Relaxed surfaces of BaSi7P10 (P1)

Miller indices refer to the conventional cell with roughly a = 6.2 Å, b = 8.2 Å, c = 8.2 Å, alpha = 106.8°, beta = 98.6°, gamma = 105.4°. A slab's termination, or an adsorbate's site, needn't be the most stable one. Unless it was free, the lattice is the bulk crystal's, which may come from another functional.

A (1-10) slab (2 Ba, 20 P and 14 Si atoms), relaxed in r2SCAN with the first 14 atoms held:
36
Lattice="8.2049 0 0 3.3067 8.2131 0 0 0 26.2984" pbc="T T F"
P 5.747 0.948 11.43
Si 6.398 3.1 11.425
Si 5.724 6.618 11.847
P 4.775 4.557 11.969
P 3.934 7.858 12.1
Si 1.474 1.652 12.352
P 8.135 3.281 12.875
Si 4.678 0.665 13.424
P 7.387 6.694 13.452
P 3.084 2.183 13.847
Ba 2.365 5.522 14.269
P 6.38 0.669 14.906
Si 7.328 2.756 14.929
P 5.631 4.265 15.318
P 5.06 1.17 7.914
P 3.812 4.83 8.124
Si 5.271 3.279 8.42
Ba 11.422 8.156 8.998
P 7.315 3.422 9.35
Si 8.128 5.466 9.746
P 6.53 7.015 9.769
Si 4.122 0.884 9.888
Si 3.244 4.304 10.196
P 2.316 2.204 10.29
P 9.93 5.844 10.825
Si 6.698 6.277 15.579
P 4.86 7.553 15.608
Si 2.31 1.427 15.889
P 8.655 2.485 16.784
Si 5.53 0.325 16.899
P 8.337 6.367 17.028
Si 4.655 3.808 17.278
Si 3.729 7.18 17.425
P 3.847 1.728 17.564
P 7.555 0.868 18.01
P 3.213 5.218 18.126

A (001) slab (4 Ba, 40 P and 28 Si atoms), relaxed in r2SCAN with the first 32 atoms held:
72
Lattice="8.1586 0 0 3.2883 11.9917 0 0 0 31.0185" pbc="T T F"
Si 3.228 2.576 12.695
Si 4.872 8.572 12.695
P 4.993 1.169 12.764
P 6.637 7.165 12.764
Si 0.829 0.053 13.268
Si 2.473 6.049 13.268
P 4.105 4.499 13.528
P 5.749 10.495 13.528
Si 8.196 3.476 13.999
Si 9.84 9.472 13.999
P 1.679 1.952 14.198
P 3.323 7.948 14.198
P 9.134 5.365 14.81
P 10.778 11.361 14.81
Si 5.788 0.901 14.91
Si 7.432 6.897 14.91
P 6.589 2.937 15.509
P 8.233 8.933 15.509
P 4.094 0.47 16.236
P 5.738 6.466 16.236
Ba 3.425 3.911 16.899
Ba 5.069 9.906 16.899
P 1.215 1.364 17.531
P 2.859 7.36 17.531
Si 7.599 2.654 17.561
Si 9.243 8.65 17.561
Si 5.039 0.243 18.203
P 8.37 4.711 18.156
Si 6.683 6.239 18.203
P 10.014 10.707 18.156
P 5.763 2.273 18.822
P 7.407 8.269 18.822
P 0.416 0.414 8.028
P 10.353 10.938 8.458
P 7.591 4.685 8.745
Ba 5.797 1.933 9.549
Ba 7.394 8.001 9.631
P 5.589 5.239 9.805
Si 1.663 0.666 9.918
P 6.821 11.41 9.881
P 2.452 2.76 10.441
P 4.256 8.79 10.532
Si 8.857 4.282 10.582
Si 10.724 10.369 10.592
Si 3.88 6.584 10.73
P 9.82 6.28 11.111
P 8.111 0.355 11.305
P 8.974 9.647 11.9
P 7.269 3.614 12.024
Si 5.663 5.28 12.018
Si 7.35 11.244 12.02
P 4.91 5.515 19.415
P 6.603 11.562 19.546
Si 3.306 7.112 19.645
Si 1.707 1.16 19.662
P 2.604 3.145 20.3
Si 9.007 4.544 20.317
P 4.196 9.076 20.255
Si 10.633 10.529 20.331
Si 6.654 1.938 20.888
Si 8.189 7.972 20.956
P 0.148 0.418 21.184
P 9.891 6.451 21.196
Si 5.658 5.101 21.489
Si 7.411 11.469 21.647
P 7.484 3.829 21.814
P 9.075 9.91 21.862
Si 5.436 8.998 22.059
Si 3.872 3.397 22.171
P 5.082 1.446 22.423
P 6.532 7.104 22.429
P 6.129 10.611 23.251

A (010) slab (4 Ba, 40 P and 28 Si atoms), relaxed in r2SCAN with the first 28 atoms held:
72
Lattice="8.2049 0 0 -1.8954 12.2891 0 0 0 30.5664" pbc="T T F"
P 4.817 0.566 12.585
P 3.869 6.711 12.585
Si 6.511 1.851 13.312
Si 5.564 7.995 13.312
P 0.784 5.537 13.463
P -0.164 11.682 13.463
P 5.536 3.812 13.917
P 4.588 9.956 13.917
Ba 2.353 2.564 14.613
Ba 1.406 8.709 14.613
Si 7.199 5.222 14.688
Si 6.251 11.367 14.688
P 7.291 1.071 15.283
P 6.344 7.215 15.283
P 3.03 5.781 15.843
P 2.083 11.926 15.843
P -0.057 4.209 16.488
P -1.005 10.354 16.488
Si 5.595 0.76 16.81
Si 4.647 6.905 16.81
P 4.788 2.836 17.238
P 3.84 8.981 17.238
Si 1.533 5.581 17.434
Si 0.585 11.726 17.434
P 1.634 1.481 17.8
P 0.686 7.626 17.8
Si 6.525 4.061 18.036
Si 5.577 10.205 18.036
P 3.589 10.364 8.519
P 0.853 3.066 8.565
P -0.095 9.217 8.57
P 4.463 8.4 8.963
P 6.25 1.212 9.294
Si 1.506 10.388 9.623
P 2.549 0.222 9.766
Si 1.969 4.329 9.842
P 1.483 6.513 9.856
Si 6.402 9.248 9.958
Si 7.511 2.957 10.127
P 6.542 5.036 10.326
P 5.319 11.465 10.259
Si 4.346 1.367 10.561
Si 3.192 7.763 10.736
P 3.478 3.414 11.143
Si 0.901 0.135 11.485
Si -0.102 6.207 11.507
P 2.177 9.569 11.614
P -0.93 8.316 11.888
Si 5.022 4.83 11.953
Si 3.932 10.931 12
P 0.177 2.209 12.077
P 5.656 6.049 18.662
P 4.639 12.156 18.664
Si 2.3 8.738 18.941
Si 3.269 2.569 18.961
P 2.416 4.651 19.269
P 1.398 10.815 19.321
Si 0.013 1.181 19.357
Si -0.837 7.348 19.441
P 7.174 3.11 19.955
P 6.256 9.292 20.012
Si 0.818 4.131 20.74
Si -0.295 10.632 20.829
P 3.127 8.073 20.909
P 3.81 2.081 21.063
P 0.532 0.352 21.353
P -0.217 6.192 21.371
Ba 4.642 5.171 21.507
Ba 3.469 11.404 21.622
Si 1.08 8.045 21.657
Si 1.838 2.267 22.182
P 0.355 9.77 22.764

A (100) slab (4 Ba, 40 P and 28 Si atoms), relaxed in r2SCAN with the first 26 atoms held:
72
Lattice="8.2049 0 0 -3.487 15.6202 0 0 0 27.4173" pbc="T T F"
Si 1.469 3.056 11.685
Si 3.828 10.866 11.685
Si 7.136 0.343 12.241
P 5.432 6.82 12.246
Si 1.29 8.153 12.241
P -0.414 14.63 12.246
P 3.133 4.245 12.767
P 5.492 12.055 12.767
P 0.521 1.685 13.229
P 2.88 9.495 13.229
P 0.396 6.661 13.709
P 2.755 14.471 13.709
Si 2.144 0.271 13.874
Si 4.503 8.081 13.874
Ba 6.315 3.994 14.173
Ba 0.469 11.804 14.173
Si 2.157 5.456 14.423
Si 4.516 13.266 14.423
P 3.881 1.424 14.772
P -1.965 9.234 14.772
P 3.851 6.563 15.4
P -1.995 14.373 15.4
Si -0.422 7.713 15.554
Si 1.937 15.523 15.554
P 1.377 3.847 15.803
P 3.736 11.658 15.803
P 3.481 12.439 7.831
Si 6.056 5.291 8.086
Si -0.871 14.513 8.218
Si 2.45 3.877 8.423
Ba 7.228 1.991 8.808
P -0.918 6.97 8.947
Ba 1.437 9.962 8.856
Si 5.133 11.618 8.954
P 1.241 15.054 8.966
P 4.355 4.762 9.343
P -1.091 12.535 9.394
Si 0.765 5.49 9.722
Si 2.794 13.48 9.718
P 2.262 1.975 9.913
P 4.728 9.648 9.91
P 2.151 7.131 10.449
P 4.453 14.892 10.4
Si -1.777 8.217 10.725
Si 3.951 0.594 10.766
P -0.325 4.194 11.113
Si 3.74 5.803 11.228
P 2.026 12.01 11.177
Si -2.112 13.562 11.181
P 5.601 1.818 11.607
P -0.262 9.567 11.568
P 1.237 9.12 15.961
P 7.091 1.243 16.115
Si 3.014 2.455 16.638
Si 5.401 10.332 16.643
P 1.115 13.943 16.873
Si 2.779 7.837 16.951
Si -3.105 15.473 17.125
P -1.042 6.509 17.407
Si 2.942 12.816 17.537
Si 0.71 5.009 17.611
P -1.108 11.383 17.613
Si 6.449 2.569 17.705
P 4.628 3.69 17.682
Si 0.491 9.869 17.914
P 1.648 1.469 18.247
P 4.007 9.307 18.196
P 2.006 6.559 18.685
P 4.4 14.069 18.682
P 0.144 3.096 18.85
P 2.43 10.841 18.816
P 0.085 7.718 18.971

A (11-2) slab (3 Ba, 30 P and 21 Si atoms), relaxed in r2SCAN with the first 20 atoms held:
54
Lattice="9.5628 0 0 -1.7076 11.3634 0 0 0 25.7632" pbc="T T F"
P 6.408 11.222 11.012
P 8.755 3.546 11.325
Si 4.696 2.332 11.665
P -0.247 7.067 11.657
Si 5.119 5.877 11.864
P 0.317 10.54 12.082
P 2.506 2.725 12.265
Si 7.968 1.641 12.376
P 3.047 6.26 12.479
Si 8.526 5.283 12.772
Ba 3.655 9.695 12.868
Si -0.551 8.756 13.157
P 5.987 1.676 13.313
Si 1.772 0.944 13.466
P 6.458 5.428 13.648
Si 2.544 4.496 13.682
P 6.891 9.029 13.832
P 9.253 1.321 14.223
P 0.379 4.715 14.438
P 1.018 8.402 14.751
P 4.163 10.329 8.012
P 7.43 2.298 8.08
P 8.062 5.628 8.523
P 1.782 0.926 8.703
P -1.09 9.101 8.86
Si 1.928 11.09 8.946
P 2.408 7.261 9.05
Si 1.089 8.941 9.098
Si 4.222 8.454 9.174
Si 6.851 0.617 9.305
Ba 1.585 4.117 9.375
Si 7.261 3.87 9.605
Si 7.835 7.247 9.957
Si -0.991 10.973 10.193
P 5.106 4.161 10.367
P 4.956 0.455 10.534
P 5.711 7.79 10.716
P 3.362 0.462 15.061
Si 6.641 7.162 15.106
Si 7.009 10.744 15.317
P 4.462 7.31 15.63
P 3.591 4.001 15.695
Si 0.307 6.569 15.845
Ba 7.167 3.277 16.014
P 4.936 11.122 16.114
Si 2.478 2.136 16.248
Si 0.783 10.06 16.215
Si 4.109 9.207 16.6
P 7.877 6.558 16.801
P -1.154 10.751 17.169
Si 3.808 5.772 17.252
P 0.856 1.571 17.531
P 1.716 6.811 17.657
P 2.189 9.031 17.774

A (1-11) slab (3 Ba, 30 P and 21 Si atoms), relaxed in r2SCAN with the first 22 atoms held:
54
Lattice="8.8537 0 0 2.9386 9.3026 0 0 0 29.1862" pbc="T T F"
Si 6.489 0.526 12.069
P 8.739 0.719 12.247
P 2.88 6.255 12.419
Si 9.458 6.283 12.462
P 2.772 2.645 12.951
P 5.733 8.333 13.32
Si 3.481 8.184 13.412
P 5.885 4.718 13.519
Si 3.706 4.597 13.742
P 5.85 0.914 14.198
Si 3.56 0.981 14.276
P 8.633 6.417 14.608
Si 6.366 6.578 14.575
Ba 8.638 2.962 14.917
Si 9.377 8.389 15.387
P 2.764 8.546 15.51
P 2.613 4.752 15.714
P 2.606 1.223 16.236
Si 3.425 6.65 16.589
P 5.675 6.843 16.767
P 5.731 3.077 16.939
Si 3.455 3.105 16.981
P 5.243 1.812 7.285
Si 3.205 1.977 8.256
P 8.849 5.754 8.334
P 8.745 2.234 8.731
P 3.029 7.982 8.815
Si 6.509 2.027 8.952
Si 9.951 7.305 9.374
P 2.988 3.914 9.473
Si 9.518 4.172 9.743
P 2.816 0.386 9.908
Si 0.534 0.495 10.033
Ba 5.965 6.085 10.442
Si 3.559 2.273 10.895
P 5.808 2.411 11.022
P 8.679 7.956 11.102
P 8.679 4.354 11.792
P 8.511 5.117 17.604
P 8.55 8.735 17.606
P 8.698 1.469 18.036
Si 6.258 4.984 18.049
Si 6.514 1.46 18.42
P 2.797 7.145 18.638
Si 9.428 6.866 18.683
Si 9.206 3.399 18.91
P 2.601 3.253 19.089
Ba 5.606 9.204 19.116
Si 3 5.304 19.869
P 5.282 5.604 20.15
Si 6.526 3.761 20.389
P 5.801 1.716 20.512
P 9.731 6.003 20.884
P 8.71 4.033 21.042

A (-121) slab (4 Ba, 40 P and 28 Si atoms), relaxed in r2SCAN with the first 34 atoms held:
72
Lattice="9.5091 0 0 -3.0483 12.5789 0 0 0 30.2922" pbc="T T F"
Ba 0.192 8.295 12.124
Si 8.393 4.195 12.383
P 5.865 11.255 12.484
Si 4.285 7.358 12.711
P 4.688 1.84 12.869
P 0.844 4.915 13.057
P 6.466 7.81 13.336
Si 8.798 0.736 13.377
P 2.215 10.793 13.614
P 1.405 1.357 13.913
P 6.897 4.396 14.124
P 2.716 7.336 14.241
Si 6.288 9.875 14.249
Si 5.363 0.348 14.402
P -1.064 10.326 14.728
Si 6.989 6.442 15.074
P 7.463 0.887 15.179
Ba 3.439 4.003 15.236
Si 2.94 9.306 15.177
Si -0.917 12.481 15.495
P -0.397 6.962 15.596
Si 7.533 3.066 15.823
P 4.887 10.126 15.981
P 4.091 0.622 16.168
P 0.204 3.517 16.448
Si -0.512 9.023 16.489
P 5.462 6.501 16.726
P 1.604 9.643 17.025
P 0.636 0.103 17.236
P 5.963 3.043 17.353
Si 0.026 5.583 17.361
Si 5.562 8.634 17.513
P 2.184 6.033 17.84
Si 0.727 2.15 18.186
P 3.996 0.405 7.702
Si 3.815 1.917 9.247
P 5.809 2.933 9.343
Si 1.161 12.188 9.743
P 3.36 12.059 10.233
P 1.974 2.384 10.464
Si 5.918 4.717 10.62
P 7.864 5.598 10.737
P 3.686 8.622 10.981
P -0.485 11.546 11.042
Si 6.172 1.534 11.138
P 8.321 2.062 11.636
Si 2.244 4.291 11.558
P 4.231 5.227 11.91
Si 3.746 10.61 11.951
Si 2.739 0.894 12.083
Si 6.194 5.022 18.281
P -1.823 9.221 18.316
Ba 3.429 12.253 18.408
P 2.894 2.628 18.509
Si 2.288 8.173 18.571
Si -1.638 11.434 18.977
P -1.314 5.786 19.144
P 4.24 8.915 19.286
Si 2.685 4.585 19.518
P 8.468 2.166 19.621
P 0.378 11.748 19.876
P 4.773 5.283 20.122
Si 3.343 1.309 20.329
Si -0.737 4.17 20.616
P 6.28 11.461 20.606
Si 0.26 0.963 20.911
Ba 6.657 7.843 21.092
Si 5.78 3.637 21.251
P 5.315 1.578 21.364
P 1.413 4.297 21.429
P 1.81 2.154 21.965
P 7.442 4.552 22.326
